Relaxed point defects in CuGaSeS (Cc)

Each is one defect in a periodic cell, named by the atoms that it adds and removes. Nearby atoms may have rearranged, and its site needn't be the most stable one. Unless it was free, the lattice is the bulk crystal's, which may come from another functional.

S in place of one Ga atom (Cu12Ga11S13Se12, charge +1), loosely relaxed in r2SCAN:
48
Lattice="-3.8193 -7.7266 5.3998 3.8193 -7.7266 -5.3998 7.7683 -3.8633 5.3891" pbc="T T T"
Se 3.916 -8.618 -4.031
Ga 5.928 -8.646 -2.695
S 2.044 -4.804 -2.434
Se 5.861 -10.655 -1.376
S 2.042 -10.617 -1.369
Se 1.972 -6.851 -1.302
Ga 0.177 -10.707 -0.005
Ga 7.859 -10.686 -0.013
Cu 3.868 -10.508 -0.036
Ga 4.053 -6.79 0.037
Ga 0.084 -2.9 0.05
S 0.278 -12.603 1.238
Se 3.983 -12.516 1.344
S 7.828 -12.55 1.345
Se 0.097 -8.696 1.343
S 3.957 -8.69 1.339
Se 7.737 -8.668 1.308
S 0.112 -4.811 1.338
Se 3.955 -4.785 1.344
Cu 5.808 -8.837 2.643
Cu 5.821 -16.537 2.702
Cu 1.971 -12.673 2.665
Cu 9.667 -12.673 2.66
Ga 5.965 -12.522 2.713
Cu -1.905 -8.798 2.704
Ga 2.09 -8.646 2.714
Cu 1.941 -4.953 2.672
Ga -1.762 -4.772 2.683
Ga 5.956 -4.786 2.709
Se 2.032 -10.655 4.045
Se -1.794 -6.782 4.023
S 2.065 -6.761 4.044
Se 5.894 -6.799 4.032
S 2.079 -14.492 4.062
Se 5.921 -14.523 4.055
S 5.904 -10.636 4.055
S -1.824 -10.479 4.177
Cu 7.787 -18.234 5.335
Cu 3.912 -14.396 5.415
Ga 4.03 -10.661 5.408
Cu 0.026 -10.451 5.406
Cu 7.738 -10.542 5.403
Ga 0.201 -6.786 5.4
Cu 3.896 -6.645 5.382
Se 3.994 -8.659 6.743
S 4.005 -12.537 6.755
S 0.169 -8.647 6.771
S 2.099 -10.637 9.448

Se in place of one Cu atom (Cu11Ga12S12Se13, charge +1), loosely relaxed in r2SCAN:
48
Lattice="-3.8193 -7.7266 5.3998 3.8193 -7.7266 -5.3998 7.7683 -3.8633 5.3891" pbc="T T T"
Se 3.935 -8.776 -4.057
Ga 5.875 -8.725 -2.689
Ga 2.026 -4.819 -2.619
Se 2.01 -6.86 -1.387
Se 5.833 -10.708 -1.335
S 2.041 -10.62 -1.322
S 5.883 -6.848 -1.324
S 2.003 -2.948 -1.308
Ga 7.826 -10.74 0.002
Ga 0.15 -10.521 -0.022
Cu 3.855 -10.51 0.011
Ga 3.994 -6.863 -0.007
Ga 0.127 -3.004 0.051
Se 7.876 -8.712 1.316
Se 3.93 -4.871 1.317
S 7.838 -12.588 1.355
Se 3.961 -12.54 1.36
S 3.972 -8.71 1.374
Se 0.085 -8.565 1.394
S 0.109 -4.877 1.371
S 0.263 -12.213 1.606
Cu 5.763 -16.504 2.613
Cu 9.705 -12.74 2.635
Ga 5.941 -4.92 2.636
Ga 5.972 -12.518 2.706
Cu 5.847 -8.847 2.655
Ga 2.111 -8.656 2.731
Cu 1.95 -4.975 2.694
Ga -1.771 -4.722 2.677
Cu 2.092 -12.69 2.853
S 5.703 -2.968 3.833
Se 5.908 -14.524 4.036
S 5.941 -10.647 4.044
Se 5.906 -6.855 4.04
Se -1.789 -6.81 4.011
Se 2.065 -10.635 4.113
S 2.042 -6.78 4.076
Se 7.742 -17.503 5.169
Cu 7.788 -10.49 5.341
Cu 3.913 -14.391 5.379
Ga 4.091 -10.675 5.417
Cu 0.025 -10.548 5.404
Cu 3.898 -6.662 5.375
Ga 0.223 -6.831 5.481
S 4.023 -12.576 6.74
S 0.102 -8.718 6.741
Se 3.993 -8.677 6.751
Cu 5.856 -12.751 8.09

Se in place of one Ga atom (Cu12Ga11S12Se13, charge +1), loosely relaxed in r2SCAN:
48
Lattice="-3.8193 -7.7266 5.3998 3.8193 -7.7266 -5.3998 7.7683 -3.8633 5.3891" pbc="T T T"
Se 3.909 -8.615 -4.022
Ga 5.925 -8.647 -2.695
Se 2.131 -4.753 -2.604
Se 5.854 -10.657 -1.376
S 2.051 -10.628 -1.371
Se 1.964 -6.922 -1.256
Ga 0.182 -10.665 -0.038
Ga 7.852 -10.704 -0.028
Cu 3.865 -10.512 -0.021
Ga 4.036 -6.812 0.047
Ga 0.08 -2.895 0.061
S 0.314 -12.594 1.212
S 7.83 -12.553 1.346
Se 3.984 -12.52 1.347
Se 7.703 -8.665 1.283
S 0.111 -4.811 1.34
Se 3.95 -4.795 1.342
Se 0.093 -8.703 1.363
S 3.962 -8.704 1.358
Cu 5.823 -16.539 2.7
Cu 1.991 -12.666 2.69
Cu 9.665 -12.678 2.675
Ga 5.967 -12.521 2.711
Cu 5.799 -8.836 2.682
Ga 2.095 -8.652 2.722
Cu 1.939 -4.957 2.677
Ga -1.762 -4.777 2.684
Ga 5.952 -4.787 2.701
Se -1.789 -6.771 4.028
S 2.066 -6.764 4.047
Se 5.897 -6.79 4.037
S 2.056 -14.496 4.057
Se 5.914 -14.523 4.054
Se 2.03 -10.655 4.059
S 5.909 -10.643 4.062
S -1.826 -10.426 4.196
Cu 7.786 -18.253 5.327
Cu 3.891 -14.367 5.389
Ga 4.034 -10.66 5.411
Cu 0.033 -10.456 5.427
Cu 7.732 -10.549 5.423
Ga 0.204 -6.79 5.404
Cu 3.897 -6.644 5.383
Se 3.995 -8.66 6.744
S 4.003 -12.539 6.75
S 0.169 -8.647 6.777
Cu 5.844 -12.642 8.087
S 2.097 -10.638 9.446

Cu in place of one S atom (Cu13Ga12S11Se12, charge +1), relaxed in r2SCAN:
48
Lattice="-3.8193 -7.7266 5.3998 3.8193 -7.7266 -5.3998 7.7683 -3.8633 5.3891" pbc="T T T"
Se 3.884 -8.678 -4.018
Ga 2.198 -4.772 -2.797
Ga 5.914 -8.664 -2.697
S 1.976 -10.592 -1.337
Se 5.841 -10.648 -1.349
Se 1.978 -6.759 -1.349
S 5.845 -6.817 -1.314
Ga 7.84 -10.644 0.013
Cu 3.817 -10.468 -0.047
Ga 3.95 -6.801 0.023
Ga 0.148 -2.955 -0.047
Ga 0.122 -10.79 0.085
Se 3.976 -12.494 1.319
S 7.821 -12.533 1.342
Se 0.08 -8.681 1.327
Se 3.932 -4.791 1.34
Cu 0.426 -12.796 1.381
S 3.964 -8.682 1.355
Se 7.848 -8.657 1.359
S 0.1 -4.799 1.357
Cu 5.792 -16.494 2.68
Cu 9.635 -12.624 2.718
Ga 5.983 -12.509 2.734
Cu 5.804 -8.789 2.685
Ga 2.076 -8.633 2.682
Cu 1.934 -4.941 2.69
Ga 5.942 -4.778 2.674
Ga -1.78 -4.714 2.693
Cu 2.344 -12.673 2.99
S -1.791 -10.622 4.03
S 5.914 -10.613 4.046
S 2.046 -6.764 4.044
Se 5.889 -6.767 4.033
Se -1.809 -6.733 4.05
Se 5.897 -14.518 4.06
Se 2.01 -10.608 4.081
Cu 7.754 -18.541 5.185
Cu 3.887 -14.368 5.391
Ga 4.05 -10.637 5.413
Cu -0.017 -10.482 5.417
Cu 7.742 -10.499 5.403
Ga 0.194 -6.803 5.408
Cu 3.885 -6.623 5.377
S 4.006 -12.521 6.742
Se 3.984 -8.636 6.744
S 0.133 -8.663 6.757
Cu 5.849 -12.659 8.079
S 2.055 -10.607 9.418

Cu in place of one S atom (Cu13Ga12S11Se12, charge -1), loosely relaxed in r2SCAN:
48
Lattice="-3.8193 -7.7266 5.3998 3.8193 -7.7266 -5.3998 7.7683 -3.8633 5.3891" pbc="T T T"
Se 3.893 -8.503 -4.102
Ga 5.87 -8.623 -2.711
Ga 2.395 -4.89 -2.568
S 2.12 -10.517 -1.556
Se 5.85 -10.626 -1.37
Se 1.88 -6.868 -1.175
S 5.855 -6.863 -1.224
Ga 0.324 -11.069 -0.127
Ga 7.841 -10.562 0.027
Cu 3.816 -10.463 -0.046
Ga 0.126 -2.862 -0.006
Ga 3.908 -6.872 0.052
Se 3.893 -12.494 1.327
S 7.77 -12.495 1.3
Se 0.079 -8.877 1.288
S 0.127 -4.789 1.295
Se 3.927 -4.814 1.335
Cu 0.402 -12.734 1.449
S 3.967 -8.721 1.42
Se 7.935 -8.666 1.452
Cu 9.622 -12.509 2.599
Ga -1.708 -4.698 2.638
Cu 5.779 -16.443 2.684
Ga 5.932 -12.496 2.714
Cu 5.859 -8.791 2.696
Ga 2.009 -8.661 2.66
Cu 1.927 -4.938 2.687
Ga 5.92 -4.764 2.683
Cu 2.297 -12.706 3.066
Se -1.749 -6.766 3.904
Se 5.914 -14.467 4.044
S 2.021 -6.776 4.036
Se 5.873 -6.747 4.045
S -1.856 -10.603 4.091
Se 1.991 -10.612 4.117
S 5.885 -10.616 4.073
Cu 7.818 -18.286 5.091
Cu 3.928 -14.425 5.442
Ga 4.026 -10.646 5.427
Cu -0.054 -10.47 5.433
Ga 0.148 -6.784 5.385
Cu 3.858 -6.614 5.37
Cu 7.641 -10.608 5.525
Se 3.995 -8.632 6.746
S 3.989 -12.533 6.756
S 0.114 -8.636 6.757
Cu 5.866 -12.721 8.036
S 2.051 -10.583 9.401

Cu in place of one S atom (Cu13Ga12S11Se12, charge -3), loosely relaxed in r2SCAN:
48
Lattice="-3.8193 -7.7266 5.3998 3.8193 -7.7266 -5.3998 7.7683 -3.8633 5.3891" pbc="T T T"
Se 4.059 -8.518 -4.183
Cu 2.099 -8.687 -2.847
Ga 5.872 -8.698 -2.63
Ga 2.69 -4.923 -2.648
S 2.09 -10.511 -1.53
Se 5.814 -10.672 -1.231
Se 2.002 -6.878 -1.226
S 5.881 -6.981 -1.066
Ga 0.224 -2.897 0.016
Ga 7.923 -10.666 0.056
Cu 3.724 -10.558 0.087
Ga 3.924 -6.984 0.144
Cu 0.068 -6.753 0.227
Cu 0.623 -12.621 1.188
S 8.046 -12.562 1.232
Se 3.084 -12.609 1.33
Se 0.134 -8.956 1.286
Se 3.923 -4.912 1.426
S 0.215 -4.778 1.376
Se 8.09 -8.752 1.466
S 3.945 -8.79 1.556
Ga 5.753 -11.844 2.161
Cu 5.968 -8.955 2.7
Ga 5.964 -4.836 2.708
Ga -1.681 -4.69 2.653
Cu 5.816 -16.274 2.782
Ga 1.971 -8.737 2.79
Cu 1.96 -4.969 2.839
Cu 1.6 -12.8 3.296
Se 5.818 -14.129 3.811
Se -1.861 -6.843 3.776
Se 5.969 -6.83 4.034
S -1.743 -10.689 4.097
S 1.905 -6.821 4.163
Se 2.045 -10.657 4.271
S 5.99 -10.549 4.34
Cu 7.673 -17.35 4.504
Ga 7.771 -14.905 4.962
Cu 3.875 -6.618 5.297
Cu 4.095 -14.522 5.429
Ga -0.098 -6.786 5.436
Ga 4.119 -10.646 5.536
Cu -0.02 -10.522 5.553
S 3.991 -12.615 6.761
S 0.11 -8.644 6.818
Se 4.011 -8.583 6.775
Cu 5.897 -12.86 7.991
S 1.975 -10.595 9.272

Cu in place of one Se atom (Cu13Ga12S12Se11, charge +1), relaxed in r2SCAN:
48
Lattice="-3.8193 -7.7266 5.3998 3.8193 -7.7266 -5.3998 7.7683 -3.8633 5.3891" pbc="T T T"
Se 3.92 -8.641 -4.038
Ga 5.939 -8.642 -2.684
Ga 2.076 -4.919 -2.57
Cu 1.818 -6.988 -1.355
S 2.053 -10.639 -1.295
Se 5.876 -10.649 -1.35
Ga 3.874 -6.787 -0.113
Ga 0.134 -10.7 0.023
Ga 7.887 -10.626 -0.024
Cu 3.896 -10.516 0.039
Ga 0.161 -2.914 -0.027
Se 0.161 -8.654 1.32
S 3.982 -8.651 1.319
S 0.154 -4.793 1.349
Se 3.95 -4.809 1.307
S 0.102 -12.553 1.397
Se 3.958 -12.531 1.365
S 7.841 -12.495 1.37
Se 7.871 -8.663 1.358
Cu 9.665 -12.909 2.557
Cu 5.831 -8.768 2.622
Cu 5.814 -16.534 2.678
Cu 1.944 -12.691 2.717
Ga 5.953 -12.519 2.705
Cu -1.87 -8.793 2.695
Ga 2.163 -8.62 2.718
Cu 1.99 -4.94 2.699
Ga -1.739 -4.795 2.704
Ga 5.96 -4.769 2.661
S -1.781 -10.639 4.037
Se 2.059 -10.633 4.04
S 5.921 -10.593 3.998
Se 5.92 -6.767 4.021
S 2.048 -14.507 4.072
Se 5.913 -14.515 4.051
Se -1.798 -6.785 4.061
S 2.099 -6.748 4.07
Cu 7.763 -18.204 5.389
Cu 3.892 -14.356 5.396
Ga 4.047 -10.635 5.405
Cu 0.036 -10.502 5.391
Ga 0.217 -6.799 5.409
Cu 3.944 -6.604 5.41
Cu 7.55 -10.513 5.512
S 4.045 -12.526 6.74
S 0.159 -8.678 6.747
Se 4.02 -8.636 6.754
S 2.118 -10.627 9.432

Cu in place of one Se atom (Cu13Ga12S12Se11, charge -1), loosely relaxed in r2SCAN:
48
Lattice="-3.8193 -7.7266 5.3998 3.8193 -7.7266 -5.3998 7.7683 -3.8633 5.3891" pbc="T T T"
Se 3.936 -8.554 -3.962
Ga 6.001 -8.631 -2.657
Se 5.903 -10.684 -1.367
S 2.073 -10.683 -1.249
Cu 1.791 -7.238 -0.95
Ga 3.948 -7.092 -0.214
Cu 0.023 -14.255 0.031
Ga 7.889 -10.637 0.016
Ga 0.184 -2.779 0.037
Ga 0.174 -10.757 0.132
Cu 3.944 -10.538 0.07
Se 0.287 -8.518 1.143
Se 3.988 -4.945 1.244
Se 7.83 -8.644 1.309
Se 3.976 -12.603 1.368
S 7.859 -12.508 1.419
S 0.141 -4.694 1.392
S -0.012 -12.529 1.489
S 4.134 -8.779 1.484
Cu 9.699 -12.909 2.641
Cu -1.804 -8.799 2.617
Cu 5.803 -16.575 2.698
Cu 1.893 -12.74 2.655
Ga 5.955 -12.574 2.737
Ga 2.194 -8.668 2.665
Cu 2.041 -4.975 2.657
Ga -1.743 -4.788 2.73
Ga 5.906 -4.798 2.662
Cu 5.964 -8.832 2.811
Ga 9.186 -9.055 3.322
S -1.858 -10.659 4.014
Se 1.968 -10.665 4.016
Se -1.782 -6.819 4.039
Se 5.981 -14.56 4.068
S 2.189 -14.515 4.07
S 5.791 -10.706 4.078
S 2.105 -6.782 4.052
Se 5.933 -6.759 4.088
Cu 7.605 -10 5.118
Cu 3.996 -14.335 5.412
Ga 3.926 -10.674 5.411
Cu -0.054 -10.6 5.391
Ga 0.231 -6.848 5.393
Cu 3.924 -6.61 5.429
S 0.172 -8.75 6.715
S 4.024 -12.523 6.773
Se 4.01 -8.662 6.762
S 2.128 -10.665 9.463

Cu in place of one Se atom (Cu13Ga12S12Se11, charge -3), loosely relaxed in r2SCAN:
48
Lattice="-3.8193 -7.7266 5.3998 3.8193 -7.7266 -5.3998 7.7683 -3.8633 5.3891" pbc="T T T"
Se 3.817 -8.59 -3.883
Ga 5.941 -8.587 -2.682
Cu 1.65 -8.314 -2.259
Ga 1.754 -5.158 -2.073
Se 5.843 -10.66 -1.4
S 2.033 -10.625 -1.433
Ga 3.603 -6.501 -1.044
Cu 0.475 -6.709 -0.588
Ga 0.216 -10.761 0.021
Ga 7.836 -10.582 -0.007
Cu 3.808 -10.442 -0.016
Cu 2.396 -8.209 0.007
Ga 0.129 -2.829 0.078
S 0.144 -4.898 1.206
Se 3.918 -4.947 1.235
Se 4.003 -12.513 1.316
Se 7.836 -8.63 1.328
S 0.029 -12.532 1.351
S 7.888 -12.458 1.385
Se 0.152 -8.702 1.377
S 3.951 -8.8 1.555
Cu 1.921 -12.707 2.575
Cu 1.947 -4.978 2.632
Ga 5.841 -4.795 2.614
Cu 5.837 -16.528 2.701
Ga 5.988 -12.482 2.697
Cu 5.899 -8.832 2.744
Ga -1.662 -4.812 2.653
Ga 2.112 -8.767 2.829
S 2.233 -14.473 3.985
Se 5.969 -14.487 4.022
Se 1.97 -10.765 4.129
S 5.968 -10.669 4.105
S -1.884 -10.517 4.143
Se -1.8 -6.78 4.067
S 2.063 -6.785 4.089
Se 5.903 -6.759 4.058
Cu 7.751 -18.232 5.406
Cu 3.984 -14.356 5.395
Ga 4.034 -10.7 5.378
Ga 0.199 -6.812 5.428
Cu 3.918 -6.584 5.431
Cu -0.066 -10.561 5.503
Se 4.035 -8.683 6.733
S 4.003 -12.538 6.768
S 0.175 -8.693 6.752
Cu 5.835 -12.653 8.094
S 2.088 -10.656 9.429

Cu in place of one Se atom (Cu13Ga12S12Se11, charge -2, atomic moments summing to 0.6 μB), loosely relaxed in r2SCAN:
48
Lattice="-3.8193 -7.7266 5.3998 3.8193 -7.7266 -5.3998 7.7683 -3.8633 5.3891" pbc="T T T"
Se 3.923 -8.563 -3.981
Ga 5.961 -8.621 -2.651
Ga 1.697 -5.297 -2.255
Se 5.879 -10.688 -1.377
S 2.082 -10.662 -1.266
Cu 1.757 -7.24 -0.898
Ga 3.898 -7.125 -0.144
Cu 0.018 -14.251 0.045
Ga 7.865 -10.616 0.006
Ga 0.244 -2.8 0.008
Cu 3.929 -10.525 0.078
Ga 0.203 -10.731 0.203
Se 0.273 -8.466 1.175
Se 7.796 -8.644 1.311
Se 3.998 -4.932 1.27
S 0.172 -4.734 1.311
Se 3.937 -12.607 1.378
S 7.834 -12.512 1.389
S -0.083 -12.566 1.556
S 4.144 -8.811 1.557
Cu 9.674 -12.884 2.627
Cu -1.781 -8.804 2.614
Cu 2.029 -4.991 2.648
Cu 5.819 -16.552 2.707
Cu 1.858 -12.761 2.691
Ga 5.942 -12.595 2.727
Ga 2.17 -8.675 2.67
Ga 5.912 -4.796 2.68
Ga -1.687 -4.748 2.702
Cu 5.988 -8.849 2.874
S -1.818 -10.673 3.983
Se 1.957 -10.672 4.03
Se -1.806 -6.792 4.036
Se 5.99 -14.553 4.086
S 2.149 -14.53 4.101
S 5.799 -10.756 4.098
S 2.085 -6.787 4.068
Se 5.946 -6.751 4.104
Cu 7.629 -9.809 4.863
Cu 3.989 -14.341 5.406
Ga 3.927 -10.692 5.415
Cu -0.061 -10.574 5.412
Ga 0.195 -6.847 5.395
Cu 3.916 -6.629 5.423
S 0.16 -8.734 6.744
S 4.025 -12.535 6.786
Se 4.022 -8.677 6.757
S 2.124 -10.654 9.471

Cu in place of one Ga atom (Cu13Ga11S12Se12, charge -2), loosely relaxed in r2SCAN:
48
Lattice="-3.8193 -7.7266 5.3998 3.8193 -7.7266 -5.3998 7.7683 -3.8633 5.3891" pbc="T T T"
Se 3.897 -8.648 -4.047
Cu 1.892 -8.754 -2.66
Ga 5.885 -8.624 -2.686
Cu 2.134 -4.713 -2.699
Se 5.861 -10.657 -1.375
S 2.03 -10.618 -1.366
Se 1.991 -6.743 -1.372
Ga 0.183 -10.741 0.041
Ga 7.847 -10.58 0.043
Cu 3.859 -10.498 -0.011
Ga 3.911 -6.838 -0.041
Cu 0.035 -6.664 -0.007
Ga 0.227 -2.907 -0.031
S 0.111 -12.55 1.343
S 7.838 -12.534 1.338
S 0.109 -4.81 1.333
Se 3.962 -4.817 1.332
Se 3.974 -12.522 1.361
Se 0.082 -8.695 1.356
S 3.963 -8.692 1.376
Se 7.853 -8.664 1.385
Cu 5.825 -16.529 2.716
Cu 1.925 -12.678 2.671
Ga 5.99 -12.517 2.71
Cu 5.839 -8.842 2.659
Ga 2.079 -8.663 2.697
Cu 1.948 -4.962 2.671
Ga -1.732 -4.765 2.704
Ga 5.941 -4.798 2.705
Se -1.798 -6.78 4.03
Se 5.924 -6.801 4.047
S 2.037 -14.488 4.065
Se 5.917 -14.502 4.068
Se 2.033 -10.654 4.062
S -1.782 -10.639 4.067
S 5.93 -10.639 4.068
S 2.06 -6.775 4.057
Cu 7.772 -18.205 5.365
Cu 3.869 -14.421 5.417
Ga 4.047 -10.69 5.4
Cu 0.011 -10.46 5.416
Ga 0.183 -6.794 5.412
Cu 3.911 -6.637 5.386
Se 4.012 -8.678 6.749
S 4.006 -12.557 6.756
S 0.154 -8.652 6.788
Cu 5.833 -12.714 8.103
S 2.091 -10.647 9.453

Cu in place of one Ga atom (Cu13Ga11S12Se12, charge -1, atomic moments summing to 0.9 μB), relaxed in r2SCAN:
48
Lattice="-3.8193 -7.7266 5.3998 3.8193 -7.7266 -5.3998 7.7683 -3.8633 5.3891" pbc="T T T"
Se 3.9 -8.653 -4.049
Cu 1.89 -8.745 -2.66
Ga 5.894 -8.634 -2.69
Cu 2.121 -4.713 -2.705
Se 5.858 -10.657 -1.373
S 2.028 -10.612 -1.364
Se 1.989 -6.728 -1.364
Ga 0.169 -10.729 0.025
Ga 7.849 -10.584 0.022
Cu 3.855 -10.506 -0.008
Ga 3.945 -6.821 -0.034
Cu 0.029 -6.673 -0.007
Ga 0.195 -2.925 -0.021
S 0.118 -12.542 1.345
S 7.837 -12.525 1.338
S 0.111 -4.821 1.341
Se 3.966 -4.812 1.341
Se 3.967 -12.525 1.352
Se 0.084 -8.689 1.357
S 3.961 -8.687 1.359
Se 7.844 -8.667 1.379
Cu 5.819 -16.527 2.715
Cu 1.927 -12.675 2.675
Ga 5.979 -12.517 2.701
Cu -1.917 -8.851 2.736
Cu 5.829 -8.837 2.652
Ga 2.091 -8.659 2.701
Cu 1.95 -4.957 2.678
Ga -1.745 -4.767 2.694
Ga 5.951 -4.797 2.71
Se -1.805 -6.782 4.039
Se 5.916 -6.804 4.047
S 2.05 -14.488 4.055
Se 5.912 -14.504 4.063
S -1.781 -10.654 4.083
Se 2.038 -10.657 4.059
S 5.926 -10.635 4.057
S 2.068 -6.773 4.055
Cu 7.77 -18.208 5.382
Cu 3.87 -14.418 5.417
Ga 4.049 -10.689 5.4
Cu 0.013 -10.472 5.421
Ga 0.194 -6.8 5.407
Cu 3.91 -6.636 5.396
Se 4.004 -8.675 6.748
S 4.017 -12.563 6.762
S 0.156 -8.659 6.779
S 2.098 -10.641 9.453

Ga in place of one S atom (Cu12Ga13S11Se12, charge +1), relaxed in r2SCAN:
48
Lattice="-3.8193 -7.7266 5.3998 3.8193 -7.7266 -5.3998 7.7683 -3.8633 5.3891" pbc="T T T"
Se 3.899 -8.594 -4.014
Ga 5.923 -8.649 -2.69
Ga 2.133 -4.852 -2.535
S 2.128 -10.519 -1.491
Se 5.883 -10.632 -1.347
S 5.837 -6.817 -1.274
Se 1.882 -6.831 -1.176
Ga 0.32 -10.72 -0.119
Ga 7.862 -10.575 0.04
Cu 3.86 -10.45 -0.027
Ga 0.107 -2.899 0.001
Ga 3.925 -6.807 0.076
Se 3.975 -12.477 1.322
S 7.81 -12.487 1.329
Ga 0.292 -12.634 1.428
Se 0.058 -8.754 1.357
S 3.964 -8.687 1.397
Se 7.863 -8.617 1.421
S 0.115 -4.775 1.354
Se 3.939 -4.77 1.365
Cu 5.796 -16.447 2.708
Ga 5.985 -12.464 2.735
Cu 9.628 -12.52 2.657
Cu 5.815 -8.772 2.71
Ga 2.055 -8.631 2.69
Cu 1.936 -4.93 2.701
Ga -1.761 -4.698 2.653
Ga 5.943 -4.731 2.709
Cu 2.306 -12.694 2.968
S 2.059 -6.756 4.048
Se -1.755 -6.724 3.991
Se 5.875 -6.735 4.049
S 5.923 -18.277 4.064
Se 5.938 -14.463 4.068
S -1.85 -10.584 4.099
Se 1.975 -10.621 4.081
S 5.893 -10.589 4.077
Cu 7.846 -18.437 5.205
Cu 3.895 -14.367 5.398
Ga 4.021 -10.632 5.42
Cu -0.041 -10.465 5.438
Ga 0.212 -6.783 5.41
Cu 3.885 -6.591 5.393
Cu 7.635 -10.528 5.523
Se 3.977 -8.622 6.743
S 3.994 -12.509 6.758
S 0.147 -8.638 6.768
Cu 5.829 -12.648 8.099

Ga in place of one S atom (Cu12Ga13S11Se12, charge +3), relaxed in r2SCAN:
48
Lattice="-3.8193 -7.7266 5.3998 3.8193 -7.7266 -5.3998 7.7683 -3.8633 5.3891" pbc="T T T"
Se 3.897 -8.674 -4.011
Ga 5.937 -8.67 -2.694
Ga 1.97 -4.838 -2.56
Se 5.866 -10.654 -1.352
S 2.07 -10.576 -1.416
Se 1.946 -6.845 -1.251
S 5.854 -6.815 -1.314
Ga 0.195 -10.607 -0.115
Cu 3.849 -10.477 -0.051
Ga 7.855 -10.653 0.009
Ga 0.108 -2.961 -0.022
Ga 3.981 -6.783 0.064
Ga 0.376 -12.776 1.338
Se 3.956 -12.495 1.288
S 7.818 -12.535 1.34
S 3.983 -8.694 1.346
Se 0.081 -8.701 1.36
Se 7.83 -8.641 1.36
S 0.118 -4.81 1.362
Se 3.943 -4.774 1.359
Ga -1.786 -4.736 2.643
Cu 5.795 -16.497 2.694
Cu 9.647 -12.606 2.675
Ga 5.962 -12.48 2.704
Cu 5.796 -8.776 2.702
Ga 2.111 -8.633 2.69
Cu 1.944 -4.943 2.696
Ga 5.963 -4.762 2.673
Cu 2.278 -12.689 2.924
S 5.915 -18.319 4.049
Se 5.894 -14.501 4.036
S 5.908 -10.609 4.047
S 2.069 -6.764 4.037
Se 5.887 -6.755 4.03
Se -1.782 -6.746 4.023
S -1.808 -10.616 4.073
Se 1.987 -10.628 4.058
Cu 7.813 -18.533 5.197
Cu 3.887 -14.369 5.389
Ga 4.027 -10.643 5.407
Cu -0.017 -10.482 5.433
Ga 0.222 -6.825 5.392
Cu 3.895 -6.63 5.382
Cu 7.679 -10.534 5.459
S 4.018 -12.524 6.737
Se 3.967 -8.641 6.735
S 0.15 -8.669 6.76
Cu 5.838 -12.675 8.087

Ga in place of one S atom (Cu12Ga13S11Se12, charge -1), relaxed in r2SCAN:
48
Lattice="-3.8193 -7.7266 5.3998 3.8193 -7.7266 -5.3998 7.7683 -3.8633 5.3891" pbc="T T T"
Se 3.907 -8.659 -4.014
Ga 5.92 -8.636 -2.678
Ga 2.22 -4.737 -2.749
S 2.027 -10.524 -1.467
Se 5.868 -10.662 -1.371
Se 1.93 -6.747 -1.259
S 5.914 -6.893 -1.18
Cu 3.814 -10.46 -0.077
Ga 0.124 -10.888 -0.049
Ga 7.846 -10.581 0.032
Ga 3.929 -6.833 0.021
Ga 0.137 -2.926 0.01
Se 4.009 -12.469 1.312
S 7.85 -12.501 1.312
Se 0.039 -8.74 1.302
S 0.107 -4.802 1.347
Ga 0.461 -12.801 1.39
S 3.911 -8.702 1.376
Se 7.786 -8.668 1.436
Se 3.945 -4.795 1.353
Cu 5.785 -16.466 2.701
Ga 5.991 -12.459 2.678
Cu 9.64 -12.505 2.69
Cu 5.743 -8.81 2.696
Ga 1.995 -8.691 2.659
Cu 1.939 -4.969 2.696
Ga -1.757 -4.67 2.67
Ga 5.929 -4.749 2.72
Cu 2.25 -12.836 2.891
Se -1.723 -6.736 3.948
Se 5.86 -14.434 3.998
Se 2.001 -10.707 4.033
S 2.053 -6.809 4.035
Se 5.887 -6.759 4.05
S 5.923 -18.291 4.064
S -1.847 -10.579 4.097
S 5.893 -10.607 4.076
Cu 7.879 -18.553 5.148
Ga 4.011 -10.658 5.401
Cu 0 -10.482 5.397
Cu 7.704 -10.526 5.449
Ga 0.204 -6.77 5.411
Cu 3.878 -6.615 5.383
Cu 3.965 -14.379 5.491
S 0.134 -8.654 6.743
Se 3.975 -8.644 6.738
S 3.986 -12.511 6.78
Cu 5.85 -12.67 8.077

Ga in place of one S atom (Cu12Ga13S11Se12, charge -3), loosely relaxed in r2SCAN:
48
Lattice="-3.8193 -7.7266 5.3998 3.8193 -7.7266 -5.3998 7.7683 -3.8633 5.3891" pbc="T T T"
Se 3.929 -8.655 -4.068
Ga 2.322 -4.689 -2.825
Cu 1.936 -8.637 -2.7
Ga 5.898 -8.625 -2.682
S 2.06 -10.481 -1.41
Se 5.879 -10.642 -1.34
Se 1.919 -6.707 -1.307
S 5.9 -6.856 -1.208
Ga 7.894 -10.557 0.041
Cu 3.839 -10.477 -0.017
Ga 3.901 -6.844 -0.019
Ga 0.155 -2.938 0.056
Ga 0.222 -10.823 0.167
Ga 0.441 -12.851 1.319
S 7.892 -12.468 1.325
Se 0.038 -8.592 1.33
Se 3.917 -4.819 1.323
Se 3.967 -12.475 1.38
S 3.893 -8.678 1.398
Se 7.781 -8.639 1.428
S 0.11 -4.808 1.4
Cu 5.814 -16.408 2.75
Ga 5.997 -12.467 2.685
Cu 5.752 -8.794 2.691
Ga 1.977 -8.655 2.696
Cu 1.959 -4.957 2.728
Ga 5.9 -4.758 2.699
Ga -1.732 -4.652 2.77
Cu 2.124 -12.76 2.888
Se -1.759 -6.757 3.965
Se 5.937 -14.401 4.076
Se 2.009 -10.667 4.066
S -1.85 -10.585 4.124
S 5.856 -10.585 4.076
S 2.05 -6.776 4.097
Se 5.898 -6.754 4.064
Cu 7.762 -18.384 5.201
Cu 0.004 -10.452 5.411
Cu 7.69 -10.449 5.392
Ga 0.151 -6.748 5.428
Cu 3.896 -6.587 5.41
Cu 3.957 -14.354 5.454
Ga 3.992 -10.59 5.457
S 3.979 -12.509 6.786
S 0.153 -8.628 6.784
Se 4.024 -8.573 6.813
Cu 5.833 -12.705 8.085
S 2.08 -10.597 9.403
